Relaxed structures: Co3Ir on amorphous Al2O3

The learned potential PET-MAD made the oxide and the electrode by melting and quenching. DFT then relaxed the atoms toward forces of 0.1 eV/Å.

A periodic stack of oxide and electrode (Al58Co77Ir25O87), relaxed in r2SCAN:
247
Lattice="10.5 0 0 0 10.5 0 0 0 26.7708" pbc="T T T"
O 7.941 2.721 0.029
O 8.96 5.281 0.115
O 8.235 10.464 0.345
O 5.211 2.779 0.474
O 5.896 6.22 0.522
Al 4.995 4.686 0.622
Al 7.705 6.518 0.626
O 3.201 4.819 0.902
O 3.809 8.034 0.922
O 4.586 0.165 1.013
Al 2.164 7.075 1.018
Al 0.794 1.61 1.213
O 0.692 5.793 1.201
Al 2.953 9.671 1.16
Al 6.756 2.769 1.335
O 7.197 8.069 1.496
O 1.466 8.681 1.578
Al 5.406 7.645 1.712
O 1.529 3.034 1.795
O 2.151 0.65 1.912
Al 8.38 0.341 2.048
O 6.291 4.241 2.146
O 9.88 1.318 2.228
O 6.88 1.292 2.312
Al 2.043 4.67 2.36
O 8.265 6.103 2.431
Al 5.393 0.315 2.586
Al 10.057 5.858 2.619
O 2.512 6.391 2.681
Al 2.712 2.075 3.003
Al 8.293 7.958 2.997
O 5.362 9.101 2.959
O 5.179 6.58 3.205
O 10.104 7.525 3.242
O 8.401 9.655 3.235
Al 0.983 8.654 3.293
O 3.269 3.745 3.358
O 4.295 1.313 3.524
O 0.542 4.786 3.625
Al 6.549 5.347 3.573
Al 0.008 1.159 3.863
Al 3.518 6.884 4.043
O 2.593 8.469 4.046
O 1.525 1.879 4.348
O 0.388 9.985 4.302
O 7.395 7.633 4.562
Al 5.954 8.682 4.6
O 9.02 1.198 4.769
O 7.891 5.097 4.838
Al 3.89 4.178 4.924
O 5.543 4.639 4.941
O 6.051 10.424 5.048
O 2.779 5.553 5.211
Al 4.738 1.254 5.275
Al 1.022 4.935 5.335
Al 7.443 0.998 5.522
O 4.564 7.993 5.525
Al 3.072 9.051 5.64
O 6.267 2.275 5.665
Al 8.465 6.593 5.732
Al 9.727 10.186 5.719
O 3.284 0.265 5.858
O 3.665 2.689 5.861
Al 6.948 3.991 6.013
O 10.351 6.073 6.016
Al 2.056 1.725 6.129
O 9.556 8.436 6.065
O 1.034 3.458 6.432
O 1.901 8.16 6.54
O 0.339 0.934 6.632
O 8.546 3.173 6.613
O 8.2 10.484 6.747
Al 0.321 7.542 6.94
Al 10.117 2.593 7.214
Co 5.086 7.206 7.492
Co 4.408 2.858 7.759
Co 8.623 8.757 7.837
Ir 7.502 6.416 8.014
Co 2.554 7.523 8.239
Co 7.297 0.257 8.444
Co 8.288 3.797 8.432
Co 0.417 0.112 8.52
Ir 5.896 4.623 8.52
Co 1.874 3.78 8.576
Co 3.686 5.577 8.697
Co 9.764 5.823 8.771
Ir 2.775 1.399 8.861
Co 6.521 8.534 8.894
Ir 4.994 0.045 9.29
Co 6.324 2.298 9.324
Co 2.427 9.584 9.262
Co 8.903 1.746 9.399
Ir 0.235 8.1 9.363
Co 1.551 5.861 9.608
Ir 4.299 8.02 9.811
Co 9.026 9.953 9.843
Co 3.86 3.467 9.904
Co 0.678 1.896 10.037
Co 10.108 3.864 9.962
Co 8.396 7.562 10.028
Co 8.124 5.208 10.461
Co 6.139 6.528 10.501
Co 7.082 0.605 10.946
Co 1.771 4.044 11.065
Ir 5.936 4.094 11.141
Co 2.069 7.713 11.097
Ir 0.808 10.066 11.12
Co 4.911 1.673 11.161
Co 8.056 2.909 11.21
Ir 3.736 5.734 11.2
Co 10.272 6.026 11.197
Co 2.625 1.898 11.339
Co 6.485 8.799 11.254
Co 3.448 10.091 11.298
Co 9.429 1.152 11.702
Co 8.841 9.065 11.919
Co 8.016 6.892 12.267
Ir 10.191 3.716 12.531
Ir 4.135 7.971 12.591
Co 5.339 10.318 12.677
Co 0.999 1.503 12.822
Co 4.141 3.761 12.762
Co 1.722 5.705 12.783
Ir 0.286 7.903 12.808
Co 7.782 4.494 12.938
Co 5.716 5.982 12.909
Ir 6.234 2.325 13.184
Co 2.17 9.473 13.202
Ir 7.76 0.16 13.383
Co 2.029 3.417 13.499
Co 10.209 10.276 13.486
Ir 3.564 1.266 13.586
Co 9.723 5.899 13.622
Ir 6.444 8.41 13.821
Co 8.608 2.331 14.017
Co 7.56 6.317 14.539
Ir 2.491 7.371 14.615
Co 8.764 8.626 14.606
Co 6.143 4.487 14.68
Co 4.053 9.377 14.716
Ir 3.583 5.029 14.79
Co 1.622 0.399 14.92
Co 0.247 2.422 14.912
Ir 5.888 0.522 15.181
Co 4.714 2.744 15.248
Co 8.93 4.299 15.198
Co 0.559 8.746 15.153
Ir 0.906 4.984 15.259
Co 5.192 6.946 15.312
Co 9.612 0.28 15.609
Co 2.438 2.782 15.752
Co 9.494 6.692 15.836
Co 3.599 0.837 16.29
Co 7.347 7.778 16.436
Co 6.668 2.898 16.494
Co 7.45 5.324 16.74
Ir 8.976 2.298 16.796
Co 5.049 4.965 16.828
Co 1.112 6.942 16.842
Ir 2.341 9.117 16.803
Ir 7.605 10.142 16.94
Co 3.581 6.952 17.019
Co 9.763 8.715 17
Ir 5.078 9.07 16.973
Co 1.12 0.812 17.087
Co 0.632 3.223 17.221
Ir 2.604 4.733 17.333
Co 9.886 5.117 17.393
Co 5.619 0.869 17.714
Co 4.561 2.899 17.681
Co 5.863 6.8 17.868
Co 9.664 0.236 18.15
Co 2.52 2.246 18.218
Co 3.568 0.026 18.456
Co 6.588 4.082 18.507
Co 7.522 1.649 18.619
O 9.542 5.56 19.197
O 10.414 0.151 19.913
Al 10.296 6.843 20.109
O 1.272 7.84 20.19
Al 9.057 4.308 20.276
Al 1.259 9.605 20.27
O 2.911 10.295 20.28
O 7.313 4.258 20.374
Al 3.681 1.437 20.596
O 7.771 1.723 20.57
O 10.195 2.966 20.581
Al 9.455 1.331 20.753
O 5.012 2.657 20.85
O 9.091 7.809 20.853
O 0.954 5.528 20.955
O 2.59 2.852 21.127
O 6.32 6.893 21.136
Al 1.127 3.762 21.254
Al 6.662 2.851 21.436
Al 2.18 6.779 21.459
O 3.598 5.498 21.648
O 3.584 7.953 21.591
Al 7.635 8.09 21.726
Al 4.011 3.797 21.791
O 9.076 5.12 21.901
Al 7.345 5.584 21.946
Al 4.811 6.78 22.062
O 1.396 9.789 22.073
Al 3.188 9.568 22.206
O 7.061 9.594 22.236
O 4.053 0.613 22.283
O 9.441 0.721 22.44
O 6.175 4.372 22.503
O 6.632 1.784 22.961
O 0.827 4.014 22.96
Al 10.441 5.601 23.012
Al 7.757 0.407 23.055
O 1.213 6.956 23.08
O 7.727 6.968 23.143
Al 0.387 0.096 23.222
Al 4.938 1.574 23.458
O 4.258 3.212 23.462
O 5.184 6.443 23.769
O 3.231 8.865 23.934
O 1.173 1.5 24.006
Al 5.347 4.637 24.179
Al 0.458 3.111 24.401
Al 1.637 8.056 24.485
O 9.798 5.404 24.621
O 0.685 9.581 24.635
Al 6.768 6.937 24.651
O 8.133 0.103 24.757
O 9.267 2.769 24.782
O 4.856 0.712 24.999
O 6.939 5.009 24.992
Al 4.324 9.46 25.194
O 5.918 8.72 25.312
Al 1.571 0.573 25.502
Al 8.441 4.225 25.536
O 4.345 4.505 25.621
O 1.163 4.114 25.719
O 8.004 7.558 25.865
Al 7.549 9.287 25.943
Al 8.825 1.349 25.958
O 1.494 7.023 25.951
O 2.748 2.046 26.171
Al 2.807 3.847 26.226
Al 0.196 5.646 26.196
O 2.822 9.968 26.153
O 0.148 1.145 26.438
Al 4.346 1.422 26.568

A periodic stack of oxide and electrode (Al58Co77Ir25O87), relaxed in r2SCAN:
247
Lattice="10.5 0 0 0 10.5 0 0 0 25.8396" pbc="T T T"
Al 10.196 3.305 0.351
O 2.146 5.997 0.49
O 7.247 5.726 0.556
Al 0.494 6.34 0.61
O 1.506 3.232 0.984
O 4.628 1.526 1.089
O 9.324 1.886 1.126
O 4.299 4.515 1.171
O 3.111 9.583 1.192
Al 7.527 1.706 1.349
O 10.131 4.909 1.27
O 6.856 0.068 1.367
O 6.722 3.329 1.36
Al 10.186 0.373 1.537
Al 5.114 10.222 1.583
O 0.557 7.8 1.695
Al 7.503 8.93 1.693
Al 5.065 3.081 1.934
Al 3.028 5.525 1.875
O 5.725 8.51 1.979
O 1.172 1.032 2.175
Al 2.175 8.36 2.167
Al 7.276 5.852 2.323
O 9.169 9.619 2.324
O 8.101 7.403 2.523
O 3.347 7.144 2.576
Al 1.591 2.882 2.711
Al 2.739 0.399 2.818
Al 9.854 4.716 3.013
Al 9.731 7.916 2.979
O 4.485 0.056 3.192
O 7.63 1.763 3.198
O 8.142 4.57 3.19
O 5.784 5.962 3.223
O 2.342 4.645 3.252
Al 4.948 7.519 3.286
O 2.895 2.051 3.539
O 1.857 9.475 3.51
O 0.103 3.256 3.64
O 5.46 3.322 3.615
O 10.291 6.248 3.607
Al 7.289 3.296 4.145
O 10.008 0.589 4.643
Al 8.228 0.847 4.565
Al 5.177 4.809 4.622
O 10.076 8.38 4.674
O 5.004 8.509 4.728
Al 5.158 10.252 4.824
Al 0.65 9.725 4.859
Al 2.611 5.244 4.963
O 4.081 6.229 4.995
Al 10.325 2.293 5.16
O 6.842 0.098 5.291
Al 3.099 2.228 5.307
Al 10.328 6.731 5.326
O 8.55 2.517 5.37
O 6.658 4.38 5.447
O 3.682 3.881 5.523
O 3.881 0.696 5.649
O 1.414 2.33 5.832
O 1.347 6.028 5.795
O 9.016 5.998 6.101
O 1.615 9.598 6.219
Al 4.737 7.495 6.254
O 6.376 6.881 6.422
Al 7.439 5.46 6.59
Al 3.003 10.258 6.974
O 4.33 9.068 7.124
Co 7.478 0.242 7.31
Co 8.412 2.558 7.563
Co 3.795 3.792 7.602
Co 1.474 2.197 7.84
Co 1.444 6.453 7.752
Co 9.331 6.752 7.986
Co 6.576 7.058 8.342
Ir 9.769 0.67 8.434
Ir 3.827 6.168 8.379
Co 5.346 10.325 8.367
Co 3.647 1.697 8.543
Ir 0.6 8.708 8.454
Ir 6.106 2.203 8.6
Ir 8.406 8.87 8.697
Co 5.571 4.602 8.862
Ir 8.024 4.678 8.871
Co 3.393 8.54 8.985
Co 1.81 0.199 9.087
Co 2.026 4.375 9.059
Ir 10.273 3.299 9.181
Co 7.387 0.424 9.722
Co 10.35 5.713 9.716
Co 6.041 8.789 9.967
Co 1.912 6.763 10.085
Co 8.125 2.587 10.257
Co 4.296 3.101 10.291
Co 5.488 6.528 10.288
Ir 4.009 0.176 10.537
Ir 1.991 2.193 10.535
Ir 7.909 6.743 10.48
Co 10.107 7.995 10.456
Co 10.376 0.191 10.738
Co 3.623 5.289 10.696
Co 1.763 8.98 10.796
Co 6.466 4.381 11.033
Co 6.051 1.929 11.212
Co 8.237 9.203 11.165
Co 1.206 4.484 11.348
Ir 3.981 8.072 11.436
Co 10.136 2.549 11.517
Co 9.179 4.817 11.636
Co 6.158 10.115 11.888
Co 8.395 0.889 11.976
Co 1.954 0.263 12.195
Co 6.379 7.828 12.349
Ir 0.452 6.611 12.376
Co 3.886 1.741 12.473
Co 3.258 3.975 12.508
Co 7.806 3.057 12.607
Co 5.045 5.78 12.55
Co 10.389 9.187 12.571
Co 2.784 6.317 12.725
Co 8.729 7.45 12.674
Co 1.57 2.438 13.025
Co 7.311 5.482 12.986
Co 4.134 9.956 13.089
Co 10.406 0.906 13.269
Co 6.477 1.164 13.481
Ir 5.465 3.475 13.484
Ir 2.096 8.648 13.568
Co 8.241 9.69 13.562
Co 9.822 3.401 13.668
Co 1.309 4.585 13.901
Co 4.552 7.539 14.069
Ir 9.451 5.789 14.415
Co 7.316 7.488 14.508
Co 6.029 9.514 14.491
Co 2.15 0.554 14.634
Co 4.527 1.156 14.663
Co 3.595 5.198 14.671
Ir 8.546 1.508 14.781
Co 1.375 6.677 14.789
Co 3.048 2.905 14.894
Co 9.9 8.213 14.877
Ir 7.704 3.949 15.04
Co 5.866 5.569 14.969
Co 10.335 10.484 15.431
Ir 0.674 2.52 15.512
Co 3.857 9.352 15.461
Co 7.926 9.496 15.887
Co 6.438 1.098 15.97
Ir 5.244 3.264 16.161
Co 3.206 7.07 16.219
Ir 1.542 8.921 16.184
Ir 1.792 4.814 16.526
Ir 5.686 7.529 16.463
Ir 8.334 7.013 16.652
Co 3.866 0.905 16.815
Ir 9.534 4.515 16.806
Co 0.303 6.792 16.833
Co 4.413 5.371 17.046
Co 5.611 9.822 17.011
Co 1.47 0.699 17.247
Co 9.594 1.333 17.195
Co 7.668 2.628 17.19
Co 6.876 5.063 17.207
Ir 9.768 9.082 17.446
Co 3.079 2.897 17.495
Co 7.693 0.207 17.826
Co 3.363 9.289 17.753
Co 0.607 3.015 17.935
Co 5.575 1.762 18.198
Al 2.655 5.268 18.847
Al 8.731 4.471 19.176
O 7.073 5.141 19.184
O 3.092 3.566 19.318
O 3.867 8.778 19.507
O 4.147 6.034 19.572
O 9.657 8.21 19.558
O 6.984 10.043 19.652
O 0.492 3.381 19.805
O 1.679 6.567 19.759
O 8.522 2.807 19.884
Al 7.995 8.584 19.892
Al 7.495 1.347 19.983
Al 5.843 6.012 20.011
Al 5.374 9.38 20.102
O 1.059 1.051 20.184
O 5.857 1.908 20.23
O 6.305 7.749 20.259
O 9.656 5.455 20.435
Al 0.067 6.981 20.381
Al 9.998 1.883 20.5
Al 2.074 2.727 20.463
Al 3.039 7.53 20.455
O 8.813 0.598 21.071
Al 2.007 0.162 21.335
O 2.058 8.884 21.298
O 3.073 1.59 21.447
Al 0.188 4.357 21.469
Al 4.793 1.831 21.624
O 1.965 4.225 21.627
O 4.931 10.264 21.563
O 8.127 8.477 21.674
O 6.369 5.726 21.76
O 10.316 2.704 22.021
O 4.718 3.713 22.014
O 3.578 6.741 21.956
Al 3.408 4.94 22.238
O 0.282 7.184 22.195
Al 6.839 7.388 22.264
Al 8.713 9.992 22.479
Al 6.29 4.207 22.685
O 7.634 3.065 22.823
Al 1.132 8.674 22.844
O 1.112 0.023 22.869
O 9.951 4.864 23.061
O 5.484 8.179 23.156
Al 5.485 9.989 23.22
O 5.465 1.504 23.28
Al 9.609 6.516 23.425
O 7.216 10.264 23.364
Al 9.429 3.155 23.483
O 9.82 9.03 23.526
Al 7.361 1.509 23.71
O 7.818 6.773 23.704
Al 3.957 7.198 23.715
O 9.165 1.213 23.771
O 3.353 5.441 23.921
O 2.578 8.456 24.118
Al 0.341 0.766 24.315
O 5.994 4.422 24.448
O 0.527 2.641 24.647
O 3.789 3.012 24.931
O 4.669 10.292 24.888
O 2.089 0.782 25.105
Al 5 1.659 25.078
O 8.831 3.74 25.13
O 10.169 7.045 25.074
Al 4.388 4.868 25.197
O 5.027 6.739 25.183
Al 6.81 6.992 25.213
Al 9.445 8.705 25.202
Al 2.997 9.806 25.235
O 6.814 1.897 25.342
Al 2.184 2.516 25.362
Al 7.216 4.053 25.666
O 7.811 8.405 25.824
O 10.344 10.133 25.759

A periodic stack of oxide and electrode (Al58Co77Ir25O87), relaxed in r2SCAN:
247
Lattice="10.5 0 0 0 10.5 0 0 0 26.9198" pbc="T T T"
Al 8.382 8.856 0.087
Al 0.373 0.329 0.199
O 6.063 3.355 0.164
Al 2.693 5.946 0.229
O 8.792 4.31 0.269
O 3.368 4.156 0.437
O 6.113 5.812 0.481
Al 5.65 1.713 0.588
O 3.924 1.338 0.656
Al 2.72 2.604 0.909
Al 7.166 4.513 1.04
O 0.987 5.855 0.954
O 1.705 9.822 1.05
Al 3.456 10.116 1.016
Al 0.967 7.854 1.137
O 9.704 8.121 1.084
Al 5.522 7.442 1.159
Al 10.023 5.031 1.399
O 3.852 6.662 1.531
O 10.178 0.989 1.739
O 4.81 9.328 1.795
O 7.905 9.567 2.076
O 6.17 1.252 2.18
O 8.833 6.011 2.292
O 0.145 3.81 2.503
O 2.324 2.231 2.598
O 6.559 7.425 2.58
O 7.291 3.927 2.678
Al 8.498 7.843 2.731
Al 6.242 9.988 2.661
Al 0.553 2.099 2.825
O 1.706 7.644 2.79
Al 9.245 0.108 3.087
Al 3.11 6.494 3.168
Al 6.648 2.463 3.485
O 2.593 4.84 3.647
O 9.779 8.919 3.574
Al 7.964 5.321 3.752
O 7.935 1.117 3.914
O 4.898 2.795 4.006
O -0.001 1.035 4.127
Al 3.065 3.03 4.139
Al 0.681 4.639 4.082
Al 0.625 7.987 4.141
Al 5.971 7.404 4.324
O 6.03 9.326 4.276
O 8.141 7.091 4.441
O 4.045 7.365 4.443
O 6.231 5.563 4.543
O 9.322 4.492 4.594
O 0.553 6.311 4.715
O 1.281 3.124 4.857
O 6.997 2.996 5.313
O 1.366 8.733 5.545
Al 0.384 1.809 5.647
Al 8.007 1.302 5.7
O 3.434 1.857 5.671
Al 5.173 2.273 5.785
Al 3.066 8.051 5.875
Al 6.346 4.577 5.975
Al 5.738 9.601 6.012
O 6.257 0.811 6.142
O 3.913 9.646 6.116
Al 8.072 7.075 6.232
O 6.398 7.832 6.175
Al 9.173 4.142 6.305
O 8.988 10.285 6.261
O 9.341 2.38 6.356
Al 0.653 6.342 6.548
O 2.44 6.473 6.478
O 1.215 0.625 6.619
O 7.824 5.285 6.676
O 9.736 7.49 6.737
O 5.083 3.753 6.825
Al 0.159 9.601 6.774
Al 3.008 0.634 6.888
O 0.142 4.724 7.063
Co 8.17 9.91 7.958
Co 6.361 8.063 8.205
Co 2.941 6.437 8.257
Ir 3.904 8.902 8.43
Co 4.306 3.477 8.592
Co 1.353 8.333 8.683
Co 9.287 7.461 8.798
Co 0.664 4.012 8.882
Co 6.135 10.254 8.899
Ir 4.165 1.095 9.146
Ir 10.098 9.842 9.405
Co 2.033 10.489 9.391
Co 1.154 6.27 9.619
Co 4.698 6.623 9.585
Ir 7.181 6.335 9.696
Co 0.122 1.638 10.048
Co 2.34 2.294 10.138
Co 7.731 8.864 10.067
Ir 8.16 0.91 10.32
Ir 2.895 4.667 10.265
Ir 9.514 5.427 10.289
Ir 5.492 4.484 10.551
Ir 2.822 8.098 10.614
Co 5.291 8.665 10.574
Co 8.779 3.205 10.93
Co 0.165 7.917 10.878
Co 5.833 0.482 11.041
Ir 0.675 3.698 11.421
Co 1.136 10.034 11.513
Co 8.515 7.24 11.602
Co 3.503 10.418 11.567
Co 4.227 2.406 11.708
Co 6.628 2.614 11.694
Co 6.031 6.731 11.876
Co 9.224 9.694 11.923
Co 1.37 6.095 12.044
Co 3.798 6.227 11.954
Co 7.466 4.96 12.058
Co 9.899 1.507 12.348
Ir 1.864 1.657 12.614
Ir 6.909 8.936 12.575
Co 9.681 5.268 12.815
Co 7.706 0.806 12.921
Co 4.426 8.477 12.877
Co 2.604 4.179 13.045
Co 5.06 4.444 12.998
Co 2.095 8.235 12.98
Ir 5.223 0.314 13.422
Ir 10.206 7.749 13.365
Ir 8.364 3.193 13.56
Co 7.864 6.805 13.813
Co 0.41 10.169 13.754
Co 0.336 3.352 13.951
Co 6.069 2.571 14.07
Co 2.843 10.217 14.057
Co 3.148 6.322 14.185
Co 5.481 6.705 14.221
Ir 3.638 2.237 14.371
Co 8.594 9.372 14.435
Co 0.872 5.787 14.485
Co 9.388 1.251 14.814
Co 6.695 4.753 14.868
Co 6.209 8.959 14.965
Co 1.344 1.378 15.168
Co 4.326 4.483 15.236
Co 1.472 8.136 15.25
Co 7.132 0.756 15.323
Ir 9.14 5.012 15.316
Co 3.851 8.387 15.334
Co 1.983 3.922 15.562
Co 4.603 0.171 15.835
Co 9.707 7.485 15.818
Co 7.855 3.002 16.205
Ir 7.226 6.899 16.204
Ir 10.389 9.935 16.23
Co 10.347 2.874 16.284
Co 5.451 2.565 16.369
Co 2.316 6.148 16.394
Co 2.361 9.981 16.53
Ir 4.708 6.49 16.798
Co 7.944 9.275 16.824
Ir 3.039 1.957 16.993
Co 5.601 8.759 17.238
Co 0.149 5.526 17.257
Co 6.1 4.573 17.389
Co 3.729 4.259 17.532
Ir 8.848 1.091 17.617
Ir 6.271 0.596 17.661
Co 1.472 3.701 17.835
Co 8.298 4.958 17.762
Ir 0.929 7.852 17.796
Co 3.305 8.204 17.805
Co 0.976 0.986 17.881
Ir 8.917 7.306 18.167
Co 3.984 0.011 18.277
Co 9.645 3.315 18.405
Co 7.201 2.748 18.594
Co 6.57 6.615 18.584
Co 4.829 2.42 18.716
Co 2.549 5.873 18.681
Co 9.863 9.525 18.75
O 3.449 9.055 19.705
O 0.837 0.313 19.844
Co 7.389 0.561 19.803
O 10.276 2.959 20.143
Al 0.417 7.042 20.135
O 6.342 7.72 20.145
Al 9.829 1.236 20.279
Al 5.79 5.069 20.313
O 5.607 3.291 20.396
O 1.462 5.542 20.47
Al 4.664 8.014 20.521
Al 1.938 9.588 20.483
O 4.245 6.138 20.621
O 8.997 10.091 20.564
Al 0.576 4.085 21.149
O 9.368 7.306 21.149
Al 7.564 7.091 21.239
O 1.422 8.05 21.335
Al 3.064 5.057 21.495
O 6.729 0.886 21.735
O 2.126 3.467 21.682
O 6.799 5.609 21.865
Al 9.19 8.956 21.853
O 4.877 9.143 21.865
Al 5.589 2.399 21.957
O 2.202 10.477 22.032
O 9.759 1.471 22.182
O 10.166 4.818 22.359
O 7.569 8.489 22.392
O 4.332 4.049 22.512
O 4.235 1.428 22.723
Al 0.694 0.57 22.839
Al 6.458 9.832 22.771
Al 8.133 1.672 22.949
O 7.006 3.057 22.886
Al 3.792 10.07 22.948
Al 2.991 2.665 23
O 2.826 6.042 22.994
Al 1.852 7.505 22.984
O 10.271 9.542 23.118
Al 6.926 4.731 23.448
O 1.504 1.749 23.837
O 7.738 0.2 23.884
Al 10.125 5.51 23.879
O 2.748 8.755 23.87
O 0.408 7.119 23.998
Al 3.896 5.048 24.107
O 5.264 9.837 24.113
O 8.413 5.121 24.382
O 2.936 3.582 24.571
O 5.63 4.785 24.654
Al 10.174 8.671 24.685
O 8.635 2.313 24.899
O 0.213 4.239 25.108
Al 1.416 2.921 25.164
O 8.754 8.188 25.433
Al 7.977 0.815 25.505
Al 9.008 3.881 25.509
Al 2.39 8.91 25.598
O 0.821 9.773 25.556
O 3.76 5.903 25.701
Al 5.542 9.63 25.813
O 6.37 0.675 26.274
O 3.847 9.561 26.285
Al 5.019 4.764 26.424
O 9.077 0.036 26.588
O 1.978 7.57 26.603
O 1.342 2.036 26.724
O 6.479 8.499 26.826
